Relaxed structures from a DFT study of these cases:
- an O vacancy with 2 N in place of 2 O beside it near the interface of amorphous HfO2 on amorphous In2O3
- an O vacancy near the interface of amorphous HfO2 on amorphous In2O3

They can include metastable forms and reference structures, such as a clean host or a free molecule. Learned potentials proposed many of the starting structures, and made any amorphous part.

A periodic cell (Hf40In52N2O155, charge +4), relaxed in r2SCAN:
249
Lattice="11 0 0 0 11 0 0 0 26.2338" pbc="T T T"
Hf 5.333 5.407 0.02
O 9.565 7.191 0.343
Hf 7.776 8.199 0.37
O 5.814 9.376 0.381
O 1.053 0.884 0.475
O 10.931 4.563 0.463
O 3.794 6.44 0.638
In 9.78 0.187 0.676
O 7.673 0.911 0.81
In 1.714 5.708 0.791
O 2.736 3.68 0.931
O 2.731 9.841 1.047
In 0.735 2.848 1.269
In 4.087 8.357 1.332
In 5.737 0.309 1.468
O 3.839 1.324 1.611
O 8.792 9.485 1.727
O 5.671 4.627 1.825
O 9.884 1.942 1.914
In 10.769 8.407 1.94
In 7.934 2.854 1.953
O 1.621 7.459 2.105
O 7.022 7.555 2.257
In 2.111 0.259 2.414
In 4.22 3.215 2.59
O 8.465 4.779 2.602
O 6.089 2.114 2.761
O 1.176 4.922 2.853
O 0.29 10.221 3.09
O 1.324 2.047 3.182
In 6.746 5.769 3.159
O 4.284 7.835 3.386
O 5.84 10.282 3.394
In 10.233 5.261 3.5
In 7.679 9.095 3.536
O 10.052 7.415 3.743
In 2.478 6.655 3.807
In 10.285 1.57 3.961
O 3.704 4.88 4.033
O 8.33 2.368 4.199
In 6.556 1.06 4.531
In 1.864 3.651 4.524
O 2.711 10.803 4.517
O 8.285 10.754 4.633
O 3.811 2.456 4.653
O 10.756 3.519 4.828
In 4.299 9.418 4.785
In 0.919 9.781 5.049
O 6.478 5.194 5.142
O 2.321 8.223 5.354
O 9.285 5.388 5.53
O 7.631 8.078 5.483
O 1.456 5.689 5.554
O 10.782 0.562 5.701
In 8.246 3.663 5.832
In 4.803 3.956 5.75
In 9.591 7.354 5.826
O 5.108 0.18 6.018
In 3.157 1.118 6.181
O 6.519 2.581 6.155
In 6.131 6.898 6.324
O 10.558 9.016 6.53
In 9.027 10.52 6.519
O 1.749 2.783 6.627
O 4.705 8.392 6.645
In 10.996 4.643 6.775
In 2.585 6.868 6.991
O 4.468 5.612 7.117
O 9.629 3.047 7.488
O 1.861 0.031 7.624
In 0.257 1.577 7.555
O 4.294 2.649 7.571
In 5.955 1.304 7.713
O 10.166 6.463 7.842
O 7.36 10.562 7.76
O 1.657 5.1 8.126
In 5.703 9.337 8.236
O 7.501 4.779 8.251
O 10.024 0.069 8.383
O 6.508 7.281 8.469
In 0.297 9.285 8.616
In 2.806 3.527 8.672
O 1.724 7.758 8.676
O 4.536 0.014 8.92
In 5.652 5.276 8.924
In 8.544 6.633 9.128
O 1.337 2.223 9.45
O 6.985 1.645 9.512
In 8.492 3.322 9.456
In 2.522 0.401 9.629
In 0.66 6.074 9.621
O 9.486 8.678 9.626
In 8.497 10.806 9.845
O 4.13 4.601 10.011
O 10.174 4.589 9.977
O 6.52 9.774 10.232
O 4.299 7.805 10.533
O 1.194 10.06 10.464
In 5.477 0.665 10.772
O 9.395 1.743 10.757
In 0.139 3.018 11.099
N 7.977 6.754 11.181
N 3.425 7.304 11.237
O 3.549 1.244 11.256
O 7.463 3.978 11.261
In 6.415 8.029 11.317
O 1.636 4.687 11.395
O 0.425 7.116 11.395
In 9.579 8.15 11.793
In 1.749 8.691 11.896
In 3.607 5.138 12.003
O 8.819 10.16 11.978
In 7.979 2.318 12.357
O 6.555 0.821 12.463
O 0.854 1.702 12.666
In 8.142 5.308 12.846
O 10.033 3.91 12.876
O 4.484 3.589 13.043
In 0.333 5.541 12.96
In 10.44 0.058 13.082
In 2.965 2.171 13.075
O 5.757 8.744 13.094
O 0.103 9.1 13.228
O 3.067 9.01 13.437
O 9.604 6.813 13.483
In 7.236 10.159 13.522
O 9.223 1.562 13.92
O 4.012 6.032 14.031
O 7.189 3.36 14.098
O 1.575 3.905 14.134
O 6.839 5.876 14.42
O 3.626 0.947 14.579
Hf 0.068 2.631 14.595
O 0.877 6.455 14.725
Hf 4.452 8.075 14.71
Hf 5.437 4.263 14.778
O 8.718 9.217 14.783
In 2.2 10.392 14.82
O 0.454 0.516 14.981
O 6.928 0.365 15.218
Hf 10.445 7.998 15.151
Hf 2.458 5.45 15.528
Hf 7.959 2.207 15.646
O 9.644 3.63 15.644
O 6.151 8.33 15.685
O 1.215 8.791 15.709
O 3.6 3.793 15.841
O 3.876 9.71 15.986
Hf 4.924 0.593 16.201
O 5.915 2.601 16.223
O 9.298 6.519 16.262
Hf 7.201 6.809 16.333
O 3.361 7.143 16.267
O 0.891 2.372 16.523
O 9.175 0.851 16.575
O 5.731 5.351 16.59
Hf 8.123 10.09 16.59
O 10.103 9.426 16.973
Hf 9.381 4.727 17.322
O 1.753 5.003 17.335
Hf 0.104 0.682 17.394
Hf 2.273 8.45 17.416
O 8.028 3.207 17.499
O 6.209 10.623 17.465
O 3.681 1.134 17.615
Hf 2.558 3.047 17.621
O 7.801 8.321 17.685
O 1.6 10.356 17.819
Hf 6.236 4.01 17.972
O 0.669 7.43 18.136
O 7.635 5.618 18.195
O 4.388 3.449 18.48
O 10.617 4.391 18.774
O 8.448 10.314 18.813
O 1.498 1.601 18.894
Hf 9.94 8.553 18.851
O 10.098 1.451 19.03
Hf 6.542 9.588 19.138
O 3.187 8.955 19.213
Hf 2.934 0.068 19.381
Hf 1.214 5.758 19.392
O 5.826 7.757 19.433
O 2.122 3.811 19.59
O 3.147 6.215 19.569
O 9.016 7.15 19.904
O 4.968 10.665 19.895
Hf 0.236 2.846 20.119
O 6.127 4.429 20.051
Hf 7.12 6.342 20.275
O 10.5 9.829 20.26
Hf 8.932 0.524 20.431
Hf 4.088 3.581 20.463
O 7.203 1.71 20.576
Hf 4.031 7.57 20.585
O 0.48 7.354 20.663
O 3.649 1.624 20.772
O 7.182 10.141 21.061
O 0.306 4.839 21.164
O 1.933 10.646 21.187
O 9.575 2.409 21.323
O 8.449 5.055 21.283
Hf 5.639 0.688 21.54
O 5.482 6.585 21.638
Hf 7.477 3.399 21.812
Hf 0.843 9.015 21.765
O 3.197 4.645 21.89
Hf 9.876 6.472 21.865
O 1.064 2.372 21.97
O 7.813 7.508 22.022
O 5.382 2.795 22.101
O 2.761 7.925 22.109
O 9.318 0.042 22.373
O 10.002 8.462 22.68
O 4.261 10.802 22.702
Hf 2.492 0.995 22.775
Hf 8.037 9.489 22.912
Hf 1.306 4.359 23.002
O 6.524 4.7 23.218
Hf 10.217 1.688 23.289
O 0.505 6.327 23.272
O 6.759 0.23 23.484
O 8.21 2.636 23.472
Hf 4.453 4.314 23.484
Hf 6.662 6.693 23.527
O 2.973 2.762 23.744
O 6.176 8.714 23.692
O 0.827 0.478 23.794
O 1.168 8.907 23.854
O 10.756 3.557 24.022
O 9.009 6.242 23.954
Hf 2.629 7.231 24.096
O 4.715 6.267 24.233
O 2.565 5.169 24.372
Hf 5.036 10.21 24.531
Hf 10.456 7.813 24.748
O 3.167 0.394 24.787
O 8.559 8.969 24.861
O 9.331 1.006 25.031
O 3.524 8.834 25.002
Hf 7.413 1.69 25.09
In 9.396 4.666 25.311
O 4.988 3.674 25.353
Hf 1.729 10.143 25.477
O 5.5 0.971 25.605
O 1.249 7.202 25.629
O 6.859 6.578 25.719
In 3.542 2.163 25.836
O 7.858 3.487 26.086
O 10.905 9.482 26.214

A periodic cell (Hf40In52N2O155, charge +4), relaxed in r2SCAN:
249
Lattice="11 0 0 0 11 0 0 0 26.2338" pbc="T T T"
O 10.891 9.501 0.021
Hf 5.325 5.509 0.168
Hf 7.713 8.209 0.281
O 5.82 9.492 0.26
O 9.507 7.222 0.354
O 1.08 0.858 0.502
O 10.914 4.599 0.475
In 9.787 0.21 0.641
O 3.742 6.565 0.63
O 7.705 0.875 0.738
In 1.675 5.783 0.854
O 2.693 3.741 0.971
O 2.801 9.741 1.103
In 0.752 2.87 1.259
In 5.71 0.381 1.377
In 4.314 8.377 1.513
O 3.779 1.338 1.578
O 8.629 9.43 1.735
O 9.896 2 1.829
O 6.519 7.507 1.911
In 7.93 2.875 1.975
O 5.535 4.716 1.974
In 10.622 8.44 1.964
O 1.426 7.466 2.232
In 2.118 0.209 2.418
O 6.091 2.095 2.618
In 4.19 3.153 2.651
O 1.026 4.974 2.918
O 8.244 4.736 2.964
O 0.146 10.322 3.077
O 1.355 2.052 3.201
O 5.548 10.217 3.235
In 6.519 5.914 3.371
In 7.326 9.045 3.354
O 4.145 7.607 3.504
In 10.089 5.419 3.57
In 10.31 1.495 3.846
O 9.832 7.531 3.769
In 2.302 6.597 3.91
O 8.267 2.001 4.074
O 3.525 4.543 4.168
In 6.337 0.974 4.495
O 2.622 10.618 4.456
O 4.344 1.994 4.641
In 1.59 3.689 4.564
O 10.435 3.534 4.735
O 6.986 7.482 4.727
In 4.155 9.143 4.922
O 7.766 10.36 4.928
In 0.734 9.712 5.034
O 6.391 4.861 5.274
In 8.282 3.581 5.48
O 2.148 8.186 5.505
O 1.362 5.653 5.633
O 10.643 0.567 5.668
O 9.159 5.545 5.688
In 8.89 7.585 5.711
In 4.735 3.673 5.832
In 3.13 0.947 6.062
O 6.678 2.327 6.212
O 1.809 2.639 6.341
O 4.977 10.689 6.263
O 10.259 9.007 6.478
In 8.881 10.709 6.591
In 6.07 6.35 6.736
O 4.564 7.891 6.701
In 10.803 4.946 6.897
In 2.629 6.821 7.149
O 4.257 5.208 7.254
O 9.623 3.195 7.425
O 7.418 7.873 7.377
In 0.3 1.714 7.463
O 1.807 10.985 7.49
O 4.127 2.318 7.614
In 5.942 1.244 7.808
In 5.625 9.257 7.955
O 10.233 6.577 8.128
O 7.348 10.641 8.077
O 1.627 5.143 8.203
O 10.028 0.246 8.321
In 0.294 9.41 8.391
O 7.318 5.245 8.46
In 3.123 3.818 8.669
O 1.698 7.859 8.933
In 8.464 7.096 9.017
O 4.705 10.89 9.128
O 1.495 2.395 9.298
In 8.489 3.499 9.278
In 2.701 0.584 9.397
O 6.754 2.251 9.451
O 5.307 7.644 9.475
In 0.567 6.05 9.728
O 9.532 8.882 9.694
In 8.68 10.915 9.941
O 10.178 4.483 10.059
In 6.1 5.49 10.113
O 1.141 10.417 10.12
O 4.223 4.727 10.273
O 9.297 1.891 10.668
In 5.609 1.15 10.848
O 6.815 10.358 10.912
In 0.24 2.929 11.02
O 3.599 1.439 11.144
N 7.643 7.021 11.142
In 1.657 8.779 11.127
In 6.066 8.465 11.167
O 7.373 4.307 11.399
O 1.56 4.832 11.44
O 0.263 7.229 11.469
In 9.39 8.17 11.779
N 3.233 7.587 12.073
O 9.105 10.22 12.087
In 3.482 5.176 12.173
In 8.262 2.677 12.412
O 6.628 1.405 12.622
O 0.925 1.766 12.702
O 10.104 3.839 12.899
In 3.009 2.147 13.014
In 0.234 5.573 12.992
In 7.86 5.657 12.995
O 1.126 9.629 13.001
O 4.503 3.59 13.112
O 3.488 8.228 13.086
O 5.79 8.913 13.176
In 7.253 10.507 13.208
O 9.522 6.893 13.517
In 10.503 10.866 13.469
O 9.302 1.576 13.958
O 7.362 3.707 14.247
O 1.635 4.003 14.155
O 4.033 5.919 14.158
O 3.685 0.872 14.463
O 6.506 6.196 14.534
Hf 0.177 2.656 14.568
In 2.298 10.292 14.625
O 9.169 9.384 14.659
O 0.823 6.412 14.803
Hf 4.923 7.845 14.814
Hf 5.411 4.234 14.851
O 7.037 0.28 15.148
O 0.613 0.568 15.126
Hf 10.46 7.911 15.373
Hf 8.034 2.159 15.607
Hf 2.475 5.461 15.571
O 4.084 9.608 15.623
O 9.728 3.561 15.687
O 1.269 8.795 15.662
O 6.566 8.434 15.773
O 3.632 3.787 15.912
Hf 4.987 0.533 16.108
O 5.958 2.507 16.129
O 9.247 6.389 16.295
O 3.481 7.161 16.295
Hf 8.164 9.994 16.537
O 9.234 0.761 16.562
O 0.965 2.473 16.561
Hf 7.277 6.756 16.618
O 5.814 5.256 16.72
O 10.057 9.153 17
Hf 0.205 0.76 17.367
Hf 9.428 4.588 17.369
O 1.847 5.02 17.402
Hf 2.281 8.424 17.401
O 6.257 10.594 17.422
O 3.69 1.016 17.505
O 8.065 3.09 17.51
Hf 2.636 3.048 17.652
O 7.842 8.26 17.85
O 1.539 10.305 17.863
Hf 6.308 3.897 18.073
O 0.708 7.382 18.082
O 7.729 5.502 18.323
O 4.482 3.272 18.54
O 10.697 4.37 18.791
O 8.509 10.323 18.776
O 1.58 1.605 18.895
O 10.162 1.485 19.012
Hf 10.018 8.536 18.975
O 3.249 8.96 19.137
Hf 6.593 9.601 19.134
Hf 2.978 0.057 19.375
Hf 1.274 5.755 19.411
O 5.856 7.762 19.426
O 2.196 3.817 19.62
O 3.187 6.242 19.597
O 5 10.656 19.895
O 9.042 7.152 19.97
Hf 0.302 2.843 20.139
O 6.125 4.436 20.1
Hf 7.131 6.357 20.339
O 10.512 9.89 20.328
Hf 8.975 0.545 20.409
Hf 4.132 3.562 20.524
O 7.227 1.74 20.561
O 0.48 7.431 20.594
Hf 4.052 7.623 20.589
O 3.686 1.607 20.784
O 7.226 10.159 21.038
O 0.35 4.867 21.165
O 1.981 10.637 21.175
O 9.627 2.414 21.314
O 8.475 5.054 21.308
Hf 5.67 0.694 21.552
O 5.478 6.633 21.634
Hf 7.489 3.41 21.835
Hf 0.874 9.043 21.81
O 3.241 4.65 21.932
Hf 9.904 6.476 21.888
O 1.127 2.394 21.975
O 7.818 7.505 22.046
O 5.407 2.775 22.143
O 2.762 7.952 22.104
O 9.309 0.078 22.369
O 10.013 8.47 22.68
O 4.277 10.825 22.701
Hf 2.523 0.996 22.796
Hf 8.055 9.509 22.899
Hf 1.347 4.38 23.014
O 6.507 4.728 23.196
O 0.581 6.37 23.237
Hf 10.258 1.694 23.279
O 6.785 0.259 23.469
O 8.259 2.706 23.493
Hf 6.608 6.725 23.531
Hf 4.465 4.344 23.566
O 0.841 0.466 23.747
O 6.186 8.755 23.673
O 3.004 2.769 23.778
O 1.159 8.923 23.886
O 10.803 3.565 24.021
O 9.096 6.247 23.956
Hf 2.628 7.24 24.113
O 4.681 6.324 24.215
O 2.563 5.177 24.409
Hf 5.037 10.242 24.542
O 3.156 0.402 24.827
Hf 10.451 7.832 24.759
O 8.576 8.999 24.833
O 3.525 8.875 24.937
O 9.37 1.036 25.001
Hf 7.44 1.715 25.083
In 9.412 4.644 25.289
O 5.489 1.089 25.544
O 4.96 3.804 25.467
Hf 1.788 10.092 25.548
O 6.87 6.555 25.626
O 1.237 7.241 25.652
In 3.524 2.223 25.852
O 7.872 3.503 26.122

A periodic cell (Hf40In52N2O155, charge +4), relaxed in r2SCAN:
249
Lattice="11 0 0 0 11 0 0 0 26.2338" pbc="T T T"
O 10.93 9.521 0.036
Hf 5.374 5.516 0.144
O 9.545 7.235 0.321
Hf 7.76 8.257 0.26
O 5.875 9.509 0.268
O 10.985 4.597 0.375
In 9.841 0.252 0.601
O 1.134 0.859 0.55
O 7.745 0.922 0.726
O 3.805 6.575 0.668
In 1.718 5.774 0.775
O 2.754 3.739 0.978
O 2.84 9.687 1.169
In 0.794 2.924 1.336
In 5.775 0.39 1.394
In 4.434 8.388 1.527
O 3.832 1.321 1.587
O 8.707 9.483 1.706
O 9.957 2.006 1.841
In 7.982 2.851 1.955
O 5.61 4.732 1.956
O 6.662 7.54 1.951
In 10.655 8.446 1.975
O 1.376 7.332 2.264
In 2.187 0.198 2.455
O 6.14 2.106 2.646
In 4.248 3.161 2.631
O 0.993 4.794 2.841
O 8.3 4.649 3.1
O 0.242 10.257 3.133
O 5.679 10.184 3.234
O 1.398 1.997 3.257
In 6.59 5.949 3.347
In 7.511 9.02 3.391
O 4.278 7.584 3.506
In 10.181 5.449 3.616
O 9.709 7.531 3.741
In 2.43 6.524 3.843
In 10.369 1.429 3.854
O 8.329 1.874 4.038
O 3.506 4.582 4.112
In 6.383 0.926 4.507
O 2.735 10.592 4.499
O 4.32 2.053 4.597
In 1.617 3.641 4.584
O 10.46 3.476 4.799
O 7.021 7.5 4.824
In 4.287 9.147 4.928
O 7.877 10.288 4.989
In 0.872 9.646 5.08
O 6.378 4.918 5.205
In 8.25 3.605 5.262
O 2.298 8.101 5.408
O 1.248 5.638 5.51
O 10.814 0.514 5.672
O 9.158 5.497 5.689
In 4.76 3.731 5.767
In 8.944 7.529 5.831
In 3.238 0.949 6.084
O 6.716 2.418 6.117
O 5.174 10.828 6.141
O 1.888 2.646 6.432
O 10.373 8.911 6.486
In 6 6.477 6.58
In 9.09 10.686 6.566
O 4.687 8.119 6.835
In 10.773 4.778 6.862
In 2.555 6.72 7.026
O 4.223 5.355 7.074
In 0.407 1.564 7.517
O 4.281 2.465 7.507
O 9.752 2.966 7.458
O 1.939 10.937 7.512
O 7.409 7.705 7.591
In 6.025 1.349 7.726
In 5.934 9.41 7.925
O 7.539 10.863 7.961
O 1.547 4.995 8.103
O 10.193 6.419 8.107
O 10.213 0.023 8.393
In 2.925 3.603 8.532
O 7.353 4.839 8.575
In 0.329 9.158 8.552
O 1.74 7.648 8.703
O 4.669 10.939 8.864
In 8.452 6.664 9.135
In 8.713 3.257 9.269
O 1.504 2.193 9.381
In 2.64 0.331 9.497
O 6.63 2.101 9.593
In 0.648 5.989 9.689
O 9.587 8.679 9.734
In 8.73 10.648 9.915
In 6.013 4.098 9.986
O 10.262 4.392 10.056
O 4.077 4.517 10.091
O 6.662 9.638 10.073
O 1.28 10.029 10.335
O 4.258 7.867 10.476
In 5.569 0.429 10.72
O 9.318 1.674 10.665
In 0.264 2.893 11.103
O 3.653 1.05 11.203
N 7.949 6.725 11.208
N 3.398 7.349 11.167
In 6.385 7.993 11.284
O 7.511 3.959 11.384
O 1.595 4.691 11.428
O 0.43 7.09 11.454
In 9.573 8.106 11.841
In 1.716 8.746 11.846
In 3.506 5.202 12.036
O 8.746 10.086 12.083
O 6.563 0.781 12.439
In 8.042 2.223 12.356
O 1.023 1.795 12.739
In 3.135 2.066 12.921
O 10.033 3.894 12.914
In 8.175 5.28 12.936
O 5.534 8.883 12.866
O 4.502 3.634 13.003
In 0.327 5.554 13.02
O 0.121 9.032 13.272
O 2.994 9.074 13.431
O 9.573 6.797 13.539
In 7.076 10.071 13.582
In 10.145 10.789 13.608
O 9.273 1.604 13.957
O 3.93 6.118 13.984
O 7.216 3.3 14.111
O 1.538 4.093 14.202
O 6.752 5.828 14.372
O 3.712 0.977 14.56
Hf 0.138 2.697 14.552
Hf 4.386 8.128 14.617
Hf 5.454 4.218 14.778
O 0.851 6.505 14.838
O 8.837 9.397 14.751
In 2.227 10.478 14.791
O 0.492 0.582 15.081
O 6.973 0.371 15.227
Hf 10.476 7.972 15.237
O 6.242 8.38 15.28
Hf 2.481 5.501 15.544
Hf 8.005 2.211 15.682
O 9.669 3.625 15.681
O 1.205 8.928 15.749
O 3.624 3.832 15.84
O 3.893 9.754 16.009
Hf 4.958 0.65 16.229
O 5.938 2.621 16.235
O 9.168 6.5 16.219
O 3.413 7.217 16.245
Hf 7.127 6.851 16.287
O 0.973 2.496 16.515
O 9.25 0.82 16.604
O 5.731 5.359 16.588
Hf 8.148 10.088 16.642
O 9.954 9.076 17.007
Hf 9.365 4.766 17.329
Hf 0.186 0.867 17.424
O 1.861 5.076 17.386
Hf 2.362 8.569 17.381
O 8.041 3.227 17.531
O 6.283 10.81 17.52
O 3.649 1.151 17.6
Hf 2.617 3.129 17.649
O 7.374 8.392 17.559
Hf 6.264 4.053 18.004
O 1.457 10.379 17.962
O 0.823 7.465 18.117
O 7.628 5.666 18.213
O 4.439 3.453 18.518
O 10.663 4.493 18.75
O 8.541 10.242 18.819
O 1.529 1.71 18.912
O 10.11 1.569 19.022
Hf 10.215 8.622 19.007
Hf 6.557 9.658 19.144
O 3.241 9.033 19.194
Hf 2.955 0.145 19.421
Hf 1.295 5.83 19.379
O 5.831 7.857 19.522
O 2.167 3.895 19.621
O 3.226 6.256 19.634
O 9.036 7.296 19.841
O 4.981 10.741 19.912
Hf 0.257 2.959 20.133
O 6.147 4.512 20.07
Hf 7.151 6.432 20.26
Hf 8.96 0.587 20.418
O 10.573 10.01 20.378
Hf 4.123 3.678 20.506
O 7.231 1.801 20.57
O 0.484 7.532 20.608
Hf 4.058 7.659 20.623
O 3.684 1.712 20.774
O 7.215 10.237 21.044
O 0.339 4.968 21.154
O 2.011 10.719 21.215
O 9.605 2.497 21.312
O 8.484 5.154 21.264
Hf 5.663 0.783 21.542
O 5.5 6.641 21.648
Hf 7.503 3.491 21.806
Hf 9.904 6.574 21.868
Hf 0.9 9.138 21.855
O 1.119 2.486 21.961
O 3.228 4.719 21.951
O 7.845 7.587 21.999
O 5.41 2.872 22.119
O 2.772 8.013 22.134
O 9.29 0.156 22.37
O 10.034 8.553 22.69
O 4.289 10.918 22.72
Hf 2.514 1.077 22.813
Hf 8.06 9.572 22.895
Hf 1.339 4.463 23.008
O 6.54 4.766 23.223
Hf 10.258 1.774 23.259
O 0.56 6.444 23.257
O 6.796 0.311 23.485
O 8.241 2.756 23.475
Hf 6.647 6.763 23.492
Hf 4.482 4.388 23.556
O 0.825 0.535 23.71
O 6.214 8.799 23.673
O 3.018 2.824 23.796
O 9.073 6.318 23.921
O 1.198 8.993 23.913
O 10.773 3.651 23.971
Hf 2.674 7.296 24.123
O 4.708 6.357 24.222
O 2.558 5.237 24.431
Hf 5.065 10.296 24.53
O 3.151 0.424 24.846
Hf 10.487 7.887 24.751
O 8.62 9.072 24.833
O 9.39 1.119 24.996
O 3.583 8.906 24.963
Hf 7.453 1.771 25.069
In 9.417 4.719 25.273
O 4.987 3.817 25.447
O 5.511 1.113 25.563
O 6.889 6.614 25.622
Hf 1.848 10.084 25.622
O 1.295 7.327 25.667
In 3.549 2.233 25.86
O 7.892 3.566 26.131

A periodic cell (Hf40In52N2O155, charge +4), relaxed in r2SCAN:
249
Lattice="11 0 0 0 11 0 0 0 26.2338" pbc="T T T"
O 10.912 9.531 0.02
Hf 5.394 5.527 0.109
Hf 7.726 8.242 0.185
O 9.527 7.214 0.271
O 5.846 9.544 0.272
O 10.965 4.611 0.438
In 9.844 0.25 0.644
O 1.092 0.9 0.557
In 1.761 5.739 0.624
O 3.805 6.548 0.607
O 7.731 0.898 0.78
O 2.724 3.733 0.996
O 2.795 9.731 1.132
In 5.711 0.421 1.387
In 0.765 2.936 1.39
In 4.336 8.372 1.453
O 3.79 1.356 1.613
O 8.671 9.372 1.702
O 6.51 7.487 1.78
O 9.924 1.992 1.92
O 5.581 4.655 1.9
In 10.684 8.358 1.868
In 7.952 2.825 1.979
O 1.452 7.294 2.117
In 2.115 0.223 2.419
O 6.113 2.083 2.698
In 4.221 3.174 2.682
O 8.419 4.718 2.8
O 1.069 4.767 2.922
O 0.16 10.258 3.047
In 6.718 5.848 3.137
O 1.343 1.989 3.315
In 7.32 9.124 3.258
O 5.534 10.249 3.263
O 4.2 7.638 3.476
In 10.207 5.308 3.611
In 2.374 6.501 3.776
O 10.094 7.44 3.761
In 10.299 1.464 3.94
O 8.266 2.008 4.169
O 3.533 4.607 4.225
O 7.183 7.433 4.449
O 2.575 10.67 4.535
In 6.323 0.978 4.581
O 4.264 2.091 4.666
In 1.654 3.606 4.66
In 4.124 9.25 4.826
O 10.478 3.47 4.893
In 0.732 9.602 4.944
O 7.809 10.321 4.921
O 6.403 4.892 5.094
O 2.191 8.109 5.332
In 8.287 3.53 5.617
O 1.275 5.603 5.571
In 9.067 7.53 5.574
O 9.136 5.476 5.716
O 10.628 0.488 5.755
In 4.816 3.744 5.868
In 3.14 0.978 6.144
In 5.995 6.686 6.08
O 5.046 10.855 6.216
O 6.62 2.415 6.271
O 1.731 2.594 6.532
O 10.4 8.916 6.487
O 4.619 8.146 6.618
In 8.931 10.512 6.634
In 10.784 4.794 6.919
In 2.521 6.72 6.944
O 7.537 7.826 7.028
O 4.371 5.519 7.152
O 4.168 2.44 7.539
In 0.167 1.594 7.577
O 9.539 3.106 7.565
O 1.857 10.966 7.652
In 5.916 1.326 7.884
In 5.769 9.322 7.921
O 7.362 10.712 8.012
O 10.175 6.502 8.104
O 1.597 4.99 8.154
In 0.599 9.364 8.348
O 7.022 4.914 8.532
O 10.077 10.949 8.507
In 8.178 6.597 8.592
O 1.728 7.673 8.613
In 2.791 3.443 8.717
O 4.628 10.882 9.091
In 5.108 5.767 9.191
O 6.208 7.603 9.26
O 1.299 2.123 9.441
O 8.769 8.947 9.498
In 8.35 3.593 9.574
In 2.579 0.363 9.674
O 6.903 1.873 9.663
In 0.611 6.035 9.665
In 8.43 0.174 9.999
O 4.202 4.154 10.061
O 10.21 4.522 10.069
N 8.909 7.935 10.173
O 1.389 9.819 10.383
O 9.305 1.966 10.78
In 5.454 0.867 10.94
N 3.977 6.988 10.88
O 6.641 10.064 10.851
In 0.176 2.994 11.138
In 5.595 8.301 11.2
O 3.483 1.272 11.326
O 1.673 4.655 11.441
O 0.614 7.167 11.435
O 7.603 4.396 11.519
In 2.378 8.335 11.474
In 3.719 5.153 11.942
In 9.98 8.396 12.046
O 9.095 10.328 11.951
In 8.042 2.55 12.446
O 6.608 1.106 12.598
O 0.823 1.743 12.754
O 10.092 3.987 13.032
In 0.456 5.571 12.979
In 2.926 2.27 13.138
O 4.507 3.62 13.103
O 5.994 8.604 13.185
In 8.273 5.295 13.326
O 3.232 8.902 13.307
In 7.274 10.244 13.301
In 10.408 0.058 13.438
O 9.617 6.883 13.402
O 0.326 9.184 13.437
O 9.238 1.679 14.003
O 4.057 6.025 14.141
O 7.253 3.506 14.238
O 1.625 3.965 14.186
O 3.614 0.917 14.514
O 6.773 5.995 14.569
O 8.854 9.409 14.638
In 2.236 10.282 14.589
Hf 0.098 2.721 14.658
Hf 4.588 8.064 14.722
O 0.839 6.462 14.81
Hf 5.398 4.316 14.855
O 0.582 0.597 15.125
O 6.942 0.352 15.172
Hf 10.512 8.074 15.238
Hf 2.49 5.526 15.58
Hf 7.955 2.186 15.708
O 9.638 3.674 15.7
O 6.263 8.426 15.775
O 1.281 8.853 15.758
O 3.604 3.828 15.897
O 3.908 9.717 15.903
Hf 4.905 0.592 16.155
O 5.911 2.595 16.244
O 9.23 6.516 16.244
O 3.419 7.195 16.317
Hf 7.174 6.83 16.482
Hf 8.091 10.065 16.52
O 9.196 0.814 16.581
O 0.883 2.513 16.598
O 5.71 5.347 16.711
O 10.057 9.313 16.904
Hf 0.163 0.772 17.397
Hf 9.381 4.749 17.367
O 1.816 5.069 17.395
Hf 2.324 8.517 17.438
O 6.223 10.676 17.448
O 3.65 1.133 17.571
O 8.045 3.204 17.553
Hf 2.588 3.108 17.665
O 7.826 8.354 17.763
O 1.526 10.373 17.935
Hf 6.249 3.982 18.041
O 0.706 7.481 18.124
O 7.653 5.617 18.264
O 4.417 3.396 18.552
O 10.652 4.459 18.797
O 8.487 10.374 18.787
O 1.535 1.677 18.919
Hf 9.96 8.608 18.857
O 10.129 1.534 19.027
Hf 6.57 9.67 19.131
O 3.245 9.034 19.219
Hf 2.953 0.143 19.4
Hf 1.245 5.826 19.403
O 5.854 7.832 19.43
O 2.15 3.884 19.642
O 3.184 6.27 19.586
O 9.078 7.172 19.896
O 4.992 10.758 19.89
Hf 0.26 2.917 20.142
O 6.123 4.485 20.09
Hf 7.15 6.405 20.26
O 10.498 9.895 20.272
Hf 8.957 0.595 20.413
Hf 4.094 3.656 20.523
O 7.216 1.789 20.574
O 0.523 7.426 20.649
Hf 4.057 7.645 20.576
O 3.659 1.694 20.801
O 7.204 10.227 21.046
O 0.317 4.91 21.192
O 1.945 10.727 21.201
O 9.594 2.481 21.321
O 8.448 5.123 21.299
Hf 5.646 0.768 21.542
O 5.501 6.642 21.614
Hf 7.482 3.463 21.822
Hf 9.912 6.522 21.85
Hf 0.864 9.09 21.755
O 1.091 2.448 21.996
O 3.212 4.732 21.969
O 7.825 7.592 21.982
O 5.386 2.849 22.137
O 2.796 8.011 22.096
O 9.337 0.119 22.363
O 10.028 8.518 22.647
O 4.271 10.889 22.715
Hf 2.495 1.051 22.816
Hf 8.063 9.557 22.874
Hf 1.324 4.434 23.038
O 6.517 4.741 23.232
Hf 10.249 1.761 23.285
O 0.579 6.426 23.266
Hf 6.635 6.748 23.448
O 6.785 0.292 23.488
O 8.232 2.712 23.48
Hf 4.472 4.369 23.559
O 6.228 8.776 23.723
O 0.839 0.562 23.821
O 2.986 2.822 23.795
O 1.185 9.009 23.835
O 9.089 6.303 23.901
O 10.754 3.643 24.015
Hf 2.665 7.302 24.067
O 4.694 6.349 24.191
O 2.528 5.237 24.487
Hf 5.064 10.301 24.531
Hf 10.484 7.879 24.69
O 8.64 9.077 24.804
O 3.171 0.432 24.856
O 3.555 8.909 24.943
O 9.378 1.09 25.026
Hf 7.458 1.756 25.087
In 9.4 4.75 25.319
O 4.957 3.822 25.453
Hf 1.805 10.104 25.542
O 5.507 1.132 25.57
O 6.931 6.566 25.551
O 1.286 7.375 25.622
In 3.517 2.249 25.867
O 7.886 3.539 26.13
